Relaxed point defects in Zn4Te3Se (P-43m)

Each is one defect in a periodic cell, named by the atoms that it adds and removes. Nearby atoms may have rearranged, and its site needn't be the most stable one. Unless it was free, the lattice is the bulk crystal's, which may come from another functional.

One interstitial I atom (ISe8Te24Zn32, net moment 1 μB), relaxed in r2SCAN+rVV10 with the lattice free:
65
Lattice="0.0427 11.9964 -0.0406 -0.0437 -0.0401 11.9956 12.156 11.9988 11.9111" pbc="T T T"
Zn 1.4 1.44 1.453
Zn 1.381 7.338 1.484
Te 3.036 5.967 3.006
Te 2.858 11.997 3.15
Zn 1.454 4.543 4.571
Zn 4.604 7.405 4.565
Zn 1.379 10.486 4.634
Te 3.085 14.996 5.942
Se 6.06 5.992 5.977
Te 3.036 8.964 6.003
Se 6.068 11.999 5.96
Zn 1.359 1.472 7.334
Zn 1.454 7.399 7.427
Zn 7.471 7.478 7.426
Zn 4.609 10.563 7.413
Zn 7.568 13.419 7.386
Zn 4.67 16.55 7.375
Te 2.86 11.96 8.823
Te 6.084 14.99 8.935
Te 9.086 18.004 8.896
Te 3.042 5.986 8.97
Te 6.07 9.059 9.022
Zn 4.155 13.753 10.174
Zn 7.886 10.461 10.339
Zn 10.684 19.43 10.424
Zn 1.357 4.638 10.497
Zn 4.6 7.442 10.537
Zn 1.4 10.518 10.529
Zn 7.568 16.54 10.506
Se 7.415 12.583 11.339
Se 12.112 12.001 11.924
Te 9.325 15.189 11.924
Se 12.124 18.041 11.882
Te 9.186 20.914 11.947
Te 2.814 3.109 12.005
Se 6.025 5.968 11.966
Te 2.817 8.782 11.967
I 4.773 11.873 12.075
Zn 10.73 22.531 13.35
Zn 4.566 4.515 13.403
Zn 7.48 7.407 13.384
Zn 10.78 16.679 13.416
Zn 7.888 13.585 13.46
Zn 4.014 10.063 13.862
Te 6.071 14.902 14.865
Te 12.124 15.013 14.947
Te 9.066 17.976 14.935
Te 12.133 20.943 14.937
Te 6.019 8.919 15.006
Te 9.143 11.937 15.007
Zn 7.47 16.499 16.446
Zn 7.479 10.541 16.517
Zn 4.6 13.388 16.481
Zn 10.641 13.46 16.491
Zn 10.641 19.405 16.475
Te 9.023 8.949 17.944
Se 12.081 12.002 17.882
Te 9.042 14.988 17.917
Se 12.126 17.978 17.902
Zn 10.779 22.464 19.202
Zn 10.631 16.552 19.328
Te 9.28 11.959 20.732
Te 12.123 15.023 20.857
Te 12.124 20.934 20.867
Zn 10.665 13.449 22.43
